Relaxed structures: amorphous Ge30Se50Te20

A learned potential made each cell by melting and quenching, and DFT then relaxed it at 0 K.

A cell of the glass, with its volume free (Ge30Se50Te20), relaxed in r2SCAN+rVV10:
100
Lattice="14.7024 0 0 0 14.7024 0 0 0 14.7024" pbc="T T T"
Ge 8.073 11.084 0.017
Se 2.593 14.424 0.038
Ge 14.623 10.326 0.121
Se 6.181 7.839 0.231
Se 9.375 13.042 0.17
Ge 8.425 7.237 0.707
Se 1.193 8.639 1.006
Ge 7.292 13.865 1.105
Te 1.713 2.998 1.152
Se 6.152 11.773 1.254
Se 14.7 12.316 1.439
Se 8.893 9.447 1.708
Ge 11.37 9.441 1.797
Te 10.653 2.507 1.968
Te 11.844 0.053 2.331
Se 8.514 5.688 2.527
Se 11.959 7.241 2.472
Se 5.407 4.041 2.574
Se 4.136 0.148 2.831
Ge 3.611 2.48 2.863
Se 8.004 0.246 3.112
Ge 1.213 4.379 3.318
Te 14.412 0.411 3.35
Se 2.259 6.507 3.356
Se 11.972 11.094 3.378
Te 5.547 8.186 3.484
Se 3.188 11.26 3.786
Ge 4.472 5.831 3.927
Ge 10.122 6.73 3.973
Te 13.47 4.553 4.145
Ge 0.851 10.604 4.073
Ge 5.975 0.038 4.329
Se 2.426 3.023 4.877
Se 9.257 8.749 4.985
Ge 13.561 2.119 5.138
Ge 11.338 9.839 5.323
Se 6.127 12.637 5.366
Te 14.529 12.695 5.483
Se 13.107 8.303 5.746
Ge 3.774 12.352 5.745
Se 11.541 1.04 5.84
Te 8.367 3.541 5.828
Se 5.841 1.825 5.891
Te 10.708 5.134 5.991
Te 5.491 8.875 6.149
Se 4.686 5.229 6.24
Se 2.578 14.387 6.19
Te 6.857 6.503 6.665
Te 0.782 10.321 6.859
Se 11.256 11.509 6.99
Se 14.619 2.249 7.285
Ge 4.344 0.685 7.41
Se 9.076 14.642 7.717
Ge 12.427 1.651 7.959
Te 3.227 11.068 7.956
Ge 9.012 2.307 8.057
Se 13.703 5.657 8.066
Ge 12.799 7.846 8.078
Se 3.373 2.567 8.489
Se 10.503 7.964 8.69
Se 11.016 3.412 8.803
Ge 10.274 10.312 8.786
Se 7.95 10.823 9.053
Te 5.214 13.572 9.054
Ge 7.492 0.009 9.517
Se 12.362 14.638 9.583
Se 7.376 2.381 9.798
Se 14.148 8.79 9.811
Te 8.227 5.609 10.177
Ge 14.507 6.43 10.167
Se 1.569 13.954 10.229
Ge 2.509 1.432 10.388
Se 2.101 5.886 10.389
Se 11.11 11.354 10.753
Ge 14.296 0.431 10.885
Te 6.024 7.158 10.915
Se 0.52 2.631 10.974
Ge 8.776 11.683 11.121
Se 8.284 13.929 11.627
Se 4.391 1.564 11.82
Se 13.23 5.548 11.882
Se 3.453 8.871 11.998
Se 4.603 12.183 12.222
Se 10.466 3.112 12.605
Ge 8.974 4.994 12.591
Ge 2.27 6.869 12.564
Se 7.824 10.07 12.624
Se 0.993 11.253 12.801
Ge 4.393 14.299 13.178
Te 13.252 14.462 13.15
Ge 5.694 6.139 13.286
Se 9.946 6.932 13.626
Te 14.617 7.011 13.714
Se 7.071 4.295 13.835
Se 3.553 5.422 13.945
Ge 3.375 10.624 13.853
Te 12.13 9.925 14.101
Ge 0.639 13.289 14.059
Se 6.186 0.696 14.401
Te 11.954 3.674 14.576

A cell of the glass, with its volume free (Ge30Se50Te20), relaxed in r2SCAN+rVV10:
100
Lattice="14.9508 0 0 0 14.9508 0 0 0 14.9508" pbc="T T T"
Se 11.38 13.131 0.189
Ge 6.362 3.553 0.343
Se 0.735 9.097 0.284
Ge 3.77 13.996 0.285
Se 2.219 12.189 0.427
Se 1.978 5.686 0.614
Ge 9.33 5.745 1.119
Se 11.443 9.164 1.137
Ge 7.405 12.176 1.126
Se 8.539 3.552 1.315
Ge 12.667 7.08 1.509
Ge 3.626 1.587 1.943
Se 5.599 10.597 1.945
Ge 1.406 7.548 1.985
Se 4.728 3.688 2.102
Se 13.908 0.478 2.158
Se 5.068 14.641 2.15
Te 7.744 7.469 2.293
Ge 11.909 14.14 2.282
Se 11.283 5.366 2.388
Se 9.892 0.319 2.815
Te 13.969 10.98 2.751
Ge 9.779 9.106 2.851
Se 14.338 7.11 3.228
Se 8.857 11.318 3.24
Te 3.58 8.214 3.268
Te 1.49 11.876 3.638
Te 2.01 1.236 3.965
Se 12.351 12.51 3.961
Ge 6.569 10.692 4.082
Se 1.733 4.591 4.566
Se 10.618 8.282 4.84
Ge 8.573 6.838 4.916
Se 5.292 12.528 4.959
Ge 2.876 6.622 5.143
Ge 10.049 0.406 5.189
Se 3.99 1.565 5.501
Te 6.694 8.685 5.68
Se 12.291 0.722 5.948
Se 9.115 2.455 5.922
Se 12.358 4.835 5.932
Se 9.062 13.301 5.88
Ge 3.281 3.755 6.159
Se 4.795 5.642 6.191
Te 0.745 11.85 6.283
Se 1.086 7.561 6.371
Ge 11.364 2.793 6.637
Se 12.986 8.68 7.207
Ge 1.768 9.654 7.244
Ge 4.698 12.018 7.185
Se 6.496 0.717 7.539
Se 4.089 9.751 7.587
Se 2.911 13.546 7.691
Ge 7.833 13.817 7.859
Se 9.725 10.588 8.131
Se 2.18 3.593 8.296
Ge 12.069 5.323 8.251
Se 10.091 6.659 8.591
Te 6.214 4.106 8.66
Ge 11.143 8.804 8.711
Se 6.547 11.965 8.671
Se 12.988 12.687 8.883
Se 11.492 3.133 8.983
Ge 14.052 8.098 9.259
Se 14.107 5.71 9.414
Ge 4.056 2.787 9.474
Se 0.994 9.491 9.481
Te 4.469 14.914 9.462
Ge 10.756 12.212 9.574
Se 9.432 14.222 9.585
Se 0.492 0.404 9.901
Te 7.675 2.345 10.224
Te 4.784 7.121 10.421
Ge 13.679 13.999 10.742
Te 12.319 8.907 11.043
Te 7.253 7.913 11.176
Te 2.361 14.476 11.432
Se 11.886 0.326 11.698
Se 2.66 10.778 11.663
Se 3.915 3.292 11.757
Te 9.173 3.97 11.888
Se 1.435 7.011 11.899
Ge 5.438 1.402 12.021
Te 10.666 11.368 12.02
Ge 3.343 8.516 12.095
Te 8.14 12.449 12.355
Se 14.406 12.895 12.731
Ge 7.759 5.911 12.786
Se 5.108 13.066 13.482
Ge 12.812 14.392 13.709
Ge 3.66 11.158 13.756
Se 9.691 6.765 13.947
Te 13.144 6.273 14.026
Se 6.593 1.525 14.141
Se 5.829 5.558 14.14
Ge 0.652 6.987 14.096
Se 4.45 8.946 14.183
Te 8.099 10.422 14.237
Se 2.61 1.063 14.794
Te 13.439 1.627 14.906

A cell of the glass, with its volume free (Ge30Se50Te20), relaxed in r2SCAN+rVV10:
100
Lattice="14.6255 0 0 0 14.6255 0 0 0 14.6255" pbc="T T T"
Te 1.684 7.991 0.376
Se 4.913 10.818 0.38
Te 9.55 1.549 0.533
Se 6.872 7.882 0.816
Ge 12.571 7.781 0.926
Ge 3.021 12.013 1.223
Te 6.618 2.827 1.277
Ge 0.615 10.133 1.344
Se 3.738 14.283 1.408
Te 4.159 4.343 1.47
Se 0.419 3.033 1.608
Ge 9.067 7.44 1.638
Ge 8.726 10.95 1.735
Ge 11.321 4.602 1.925
Se 12.944 9.941 1.909
Ge 13.364 1.262 2.076
Ge 6.307 11.361 2.236
Se 9.847 13.014 2.21
Se 9.132 5.287 2.586
Se 12.889 6.199 2.657
Te 5.463 7.491 2.9
Ge 5.521 13.699 2.888
Se 11.558 2.627 3.146
Se 9.637 9.191 3.121
Se 2.102 10.807 3.091
Se 0.865 14.349 3.403
Te 6.797 1.279 3.481
Ge 1.29 3.426 3.771
Se 1.953 5.746 4.054
Te 5.862 9.888 4.331
Se 3.396 2.425 4.377
Ge 2.721 0.202 4.864
Se 4.507 13.281 5.023
Se 7.419 5.097 5.381
Se 9.774 11.136 5.529
Ge 14.383 14.014 5.474
Se 14.405 3.339 5.638
Se 12.411 0.673 5.831
Te 13.381 11.67 5.942
Ge 0.831 5.392 6.117
Se 10.114 7.39 6.219
Te 3.067 8.487 6.192
Se 13.923 7.194 6.432
Se 5.38 4.657 6.467
Se 11.221 4.048 6.593
Se 1.55 14.578 6.92
Ge 8.864 4.086 6.991
Se 9.519 12.942 6.978
Te 2.187 10.935 7.059
Ge 11.85 13.415 7.157
Ge 11.885 6.255 7.305
Ge 9.833 9.493 7.274
Se 8.201 1.882 7.677
Se 2.264 4.929 7.986
Se 7.654 9.668 8.138
Se 4.126 11.887 8.447
Ge 2.808 7.232 8.475
Ge 5.879 5.414 8.684
Se 11.705 9.945 8.702
Se 8.309 5.24 9.11
Se 13.715 1.097 9.398
Se 12.136 13.98 9.489
Se 4.989 7.427 9.559
Se 2.794 1.119 9.771
Se 6.479 14.205 9.807
Ge 8.36 2.732 9.885
Te 12.196 5.968 9.873
Se 4.855 3.732 10.021
Te 0.943 8.242 10.01
Se 0.587 12.392 10.175
Ge 8.258 10.098 10.382
Ge 11.503 8.388 10.517
Ge 2.869 11.737 10.472
Ge 0.835 0.073 10.716
Se 9.477 12.086 10.72
Te 10.607 2.292 11.015
Ge 4.569 0.213 11.061
Se 9.26 8.114 11.229
Ge 6.552 3.078 11.533
Se 6.271 10.583 11.516
Te 2.797 9.41 11.611
Ge 7.345 12.791 11.672
Te 2.431 4.873 11.91
Te 13.178 9.534 12.185
Se 3.789 12.99 12.3
Se 5.335 1.582 12.884
Se 7.725 4.649 12.948
Te 14.544 5.026 12.969
Te 0.736 0.921 13.192
Ge 9.686 3.273 13.255
Se 8.086 14.319 13.534
Se 12.12 13.247 13.649
Ge 14.147 7.508 13.683
Te 4.264 5.768 13.764
Te 12.56 1.18 13.889
Se 11.616 4.395 14.137
Se 9.342 10.726 14.079
Se 10.484 7.647 14.401
Ge 9.883 13.011 14.426
Se 1.088 11.959 14.483

A cell of the glass, with its volume free (Ge30Se50Te20), relaxed in r2SCAN+rVV10:
100
Lattice="14.6641 0 0 0 14.6641 0 0 0 14.6641" pbc="T T T"
Se 1.591 9.836 0.05
Se 8.82 1.098 0.228
Se 5.029 0.955 0.271
Se 7.25 12.272 0.517
Se 1.257 13.625 0.545
Se 2.09 6.492 0.702
Ge 7.005 14.498 1.132
Ge 4.354 5.924 1.275
Te 11.212 4.42 1.437
Te 13.314 8.08 1.578
Se 13.556 3.504 1.828
Se 9.733 9.89 1.769
Te 3.497 10.36 1.803
Ge 11.466 11.462 1.941
Ge 7.835 6.39 2.058
Se 5.803 7.683 2.059
Se 7.598 4.019 2.201
Te 12.145 0.499 2.599
Se 3.914 4.02 2.667
Ge 1.008 7.189 2.719
Ge 8.297 11.694 2.7
Se 1.025 1.097 3.01
Ge 11.573 6.498 2.962
Te 13.557 10.406 3.229
Se 3.745 13.624 3.154
Se 10.532 13.251 3.271
Se 7.313 0.115 3.488
Se 6.054 10.853 3.776
Ge 5.955 4.171 3.881
Te 2.301 9.034 3.963
Te 9.308 7.13 4.061
Te 3.187 1.208 4.313
Ge 5.727 13.147 4.311
Ge 13.981 0.22 4.419
Te 0.627 5.521 4.679
Ge 12.77 6.034 5.064
Se 5.932 6.132 5.225
Se 13.497 12.611 5.245
Se 6.032 2.543 5.612
Se 2.338 12.569 5.927
Se 14.215 1.775 6.18
Te 9.848 10.888 6.286
Se 11.497 4.525 6.39
Se 10.933 0.199 6.495
Se 12.539 7.976 6.458
Se 5.762 13.574 6.648
Te 5.448 9.529 6.671
Ge 5.36 4.481 6.87
Ge 0.344 12.244 7.118
Se 3.038 4.57 7.227
Ge 4.222 11.821 7.22
Te 9.358 13.26 7.635
Ge 12.89 0.616 7.761
Ge 11.264 6.459 7.81
Se 9.017 7.316 7.962
Te 0.481 9.832 8.126
Se 8.715 1.848 8.394
Ge 9.649 9.549 8.506
Se 6.617 4.964 8.806
Te 4.702 8.221 8.938
Se 14.161 13.621 8.874
Se 4.848 1.614 9.333
Se 12.694 2.229 9.462
Ge 6.876 2.748 9.644
Ge 3.314 5.157 9.575
Se 11.776 9.722 9.565
Te 3.944 12.077 9.777
Se 7.979 10.539 9.93
Ge 10.41 2.284 10.045
Te 1.076 6.834 9.974
Te 12.268 5.797 10.143
Ge 1.795 10.642 10.22
Se 1.594 3.363 10.442
Ge 6.617 8.72 10.688
Se 10.22 4.499 10.961
Se 7.78 6.698 11.212
Ge 3.83 2.69 11.398
Se 2.084 8.628 11.504
Se 10.328 0.536 11.649
Se 0.423 11.966 11.698
Se 2.845 0.29 11.837
Te 11.191 8.959 11.918
Se 6.773 13.878 11.862
Se 7.396 3.122 11.967
Ge 1.549 5.222 12.205
Ge 8.211 0.978 12.603
Te 10.162 11.321 12.818
Se 13.818 1.348 13.042
Se 5.931 9.154 12.971
Se 13.861 5.29 13.052
Ge 4.773 14.148 13.127
Ge 6.828 6.988 13.351
Se 4.158 11.878 13.427
Ge 1.766 11.913 13.648
Ge 1.348 0.784 13.705
Se 5.185 5.305 13.784
Ge 14.346 3.352 14.242
Te 12.194 12.41 14.272
Se 2.027 2.888 14.576
Se 8.845 6.759 14.613

A cell of the glass, with its volume free (Ge30Se50Te20), relaxed in r2SCAN+rVV10:
100
Lattice="14.5848 0 0 0 14.5848 0 0 0 14.5848" pbc="T T T"
Se 11.248 9.913 0.076
Se 12.849 1.96 0.249
Ge 3.297 9.033 0.226
Se 3.423 11.444 0.557
Se 10.185 13.694 0.637
Te 1.302 3.815 0.663
Te 3.708 5.121 0.877
Te 14.138 12.665 0.856
Ge 12.781 6.242 0.963
Ge 9.538 8.379 1.248
Se 6.573 14.372 1.153
Se 9.578 2.28 1.352
Te 4.133 0.285 1.492
Ge 7.215 2.043 1.546
Te 4.151 7.758 2.339
Se 0.38 9.534 2.535
Ge 13.285 1.972 2.562
Se 11.555 7.759 2.631
Ge 12.474 10.208 2.635
Se 1.084 2.004 2.734
Se 8.674 10.467 2.76
Ge 9.872 3.806 3.113
Ge 6.164 5.08 3.131
Te 12.435 4.421 3.217
Se 8.665 5.774 3.203
Se 4.487 10.3 3.338
Se 12.452 14.572 3.566
Se 6.408 2.679 3.655
Ge 6.639 10.792 4.033
Te 3.958 13.874 4.165
Te 6.568 13.364 4.745
Ge 0.288 9.016 4.801
Te 9.951 12.17 4.887
Te 9.48 2.16 5.223
Se 1.911 4.596 5.321
Ge 1.505 2.154 5.372
Se 5.681 5.925 5.433
Se 13.836 6.963 5.583
Se 13.225 10.545 5.647
Ge 11.92 0.961 5.679
Se 10.241 8.067 5.896
Se 6.944 9.538 6.066
Te 13.598 2.716 6.439
Ge 4.014 4.587 6.365
Ge 9.21 10.139 6.391
Se 4.704 2.27 6.518
Te 2.148 8.712 6.561
Ge 12.428 8.524 6.66
Te 1.414 13.124 6.676
Te 3.332 11.159 6.833
Te 9.617 4.302 6.982
Te 11.061 13.602 7.155
Se 7.819 3.543 8.573
Se 3.974 5.536 8.554
Se 9.818 10.829 8.57
Ge 3.986 1.951 8.719
Se 14.424 5.266 8.762
Se 7.78 7.341 8.757
Se 4.189 14.079 8.829
Se 12.472 8.661 9.045
Se 11.297 1.744 9.144
Te 0.129 13.361 9.096
Se 7.979 14.353 9.063
Se 1.732 2.355 9.169
Ge 2.004 4.712 9.647
Ge 9.02 1.813 9.799
Ge 8.322 9.418 9.784
Ge 14.176 7.279 9.931
Se 1.689 8.345 10.212
Se 6.328 10.653 10.18
Ge 6.044 0.15 10.348
Se 10.524 5.174 10.291
Se 5.453 2.458 10.545
Ge 2.352 13.462 10.454
Ge 8.695 6.578 10.833
Se 3.144 11.325 11.079
Ge 11.607 1.726 11.508
Se 9.571 12.199 11.725
Se 6.665 5.727 11.752
Se 9.403 8.649 11.753
Se 13.271 3.379 11.938
Se 12.602 14.195 12.005
Ge 7.243 11.782 12.057
Se 9.332 1.983 12.179
Ge 11.92 5.338 12.185
Se 13.38 7.194 12.188
Te 2.561 4.817 12.259
Ge 2.387 7.428 12.297
Se 6.016 13.792 12.45
Se 2.263 14.467 12.607
Se 4.46 8.494 12.784
Ge 2.273 12.104 13.157
Se 14.557 11.412 13.283
Se 6.321 2.97 14.136
Ge 9.741 11.659 14.054
Te 6.969 5.457 14.245
Se 10.749 5.56 14.213
Se 1.186 8.088 14.217
Ge 12.367 14.257 14.381
Te 7.287 10.903 14.522

A cell of the glass, with its volume free (Ge30Se50Te20), relaxed in r2SCAN+rVV10:
100
Lattice="14.6577 0 0 0 14.6577 0 0 0 14.6577" pbc="T T T"
Se 2.906 0.118 0.171
Te 8.825 6.089 0.2
Te 11.85 12.017 0.164
Te 2.905 7.381 0.406
Se 12.411 8.124 0.7
Te 1.357 10.799 0.697
Ge 1.362 5.03 0.978
Se 3.528 3.947 1.068
Se 9.999 0.559 1.197
Ge 8.26 2.211 1.187
Se 6.464 6.189 1.448
Te 9.188 10.353 1.477
Se 6.002 1.638 1.608
Se 0.219 2.726 1.641
Ge 2.408 1.922 1.682
Se 12.038 4.269 1.693
Ge 11.056 6.44 1.696
Ge 13.925 11.906 1.808
Se 4.824 12.504 2.15
Se 14.229 14.232 2.297
Ge 11.414 9.336 2.518
Ge 2.987 11.103 2.721
Se 8.918 3.612 3.012
Ge 6.971 4.965 3.404
Te 0.681 5.641 3.43
Te 7.453 9.454 3.438
Se 8.163 13.499 3.557
Te 0.985 8.294 3.724
Te 3.774 8.779 3.678
Se 12.87 10.806 3.702
Ge 6.456 11.834 3.736
Se 10.767 7.405 3.836
Se 2.965 1.093 3.867
Ge 1.187 14.174 4.059
Se 5.287 3.623 4.406
Se 1.878 11.966 4.638
Se 10.972 0.718 4.712
Se 7.302 6.507 5.213
Se 13.105 3.556 5.914
Ge 7.89 13.422 5.906
Ge 5.531 5.223 6.146
Se 5.957 12.045 6.08
Te 0.312 0.363 6.319
Se 9.382 4.01 6.313
Ge 11.102 2.401 6.375
Te 3.217 6.413 6.413
Se 7.493 0.997 6.568
Se 13.819 6.859 6.583
Ge 11.36 14.044 6.646
Se 13.499 13.008 6.753
Se 9.769 12.32 6.884
Te 2.372 4.055 7.489
Se 12.267 10.157 7.641
Ge 12.773 5.052 7.696
Se 6.343 4.205 8.147
Te 10.245 5.506 8.239
Se 11.207 1.075 8.338
Se 4.299 0.785 8.419
Ge 13.528 8.299 8.405
Se 8.749 9.45 8.566
Ge 6.628 0.555 8.719
Te 5.179 8.001 8.81
Se 1.108 8.424 9.096
Se 0.587 11.952 9.413
Ge 10.915 9.624 9.526
Ge 5.138 5.535 9.678
Se 7.361 13.15 9.682
Se 2.858 4.76 9.911
Te 13.694 4.417 10.032
Se 12 7.551 10.11
Se 1.151 1.187 10.207
Ge 7.198 8.794 10.265
Se 7.405 1.998 10.447
Ge 3.488 0.903 10.64
Ge 1.066 10.092 10.791
Ge 11.201 3.819 10.953
Ge 1.119 13.608 10.999
Se 10.822 11.321 11.192
Se 8.218 6.926 11.35
Ge 7.796 14.593 11.53
Se 3.402 13.381 11.662
Se 3.188 9.87 11.83
Te 6.736 10.754 11.938
Te 6.244 5.296 12
Se 10.123 14.336 11.987
Te 2.578 7.425 12.334
Te 4.084 2.807 12.405
Se 14.115 9.47 12.462
Ge 12.878 11.474 12.471
Se 14.096 13.528 12.66
Se 11.15 5.729 12.8
Se 12.483 2.214 13.036
Se 6.521 13.934 13.447
Ge 10.314 1.344 13.647
Se 8.531 2.898 13.562
Se 0.076 5.354 13.59
Ge 8.843 8.617 13.681
Ge 5.02 1.026 14.147
Ge 12.635 4.4 14.059
Te 6.256 9.123 14.094
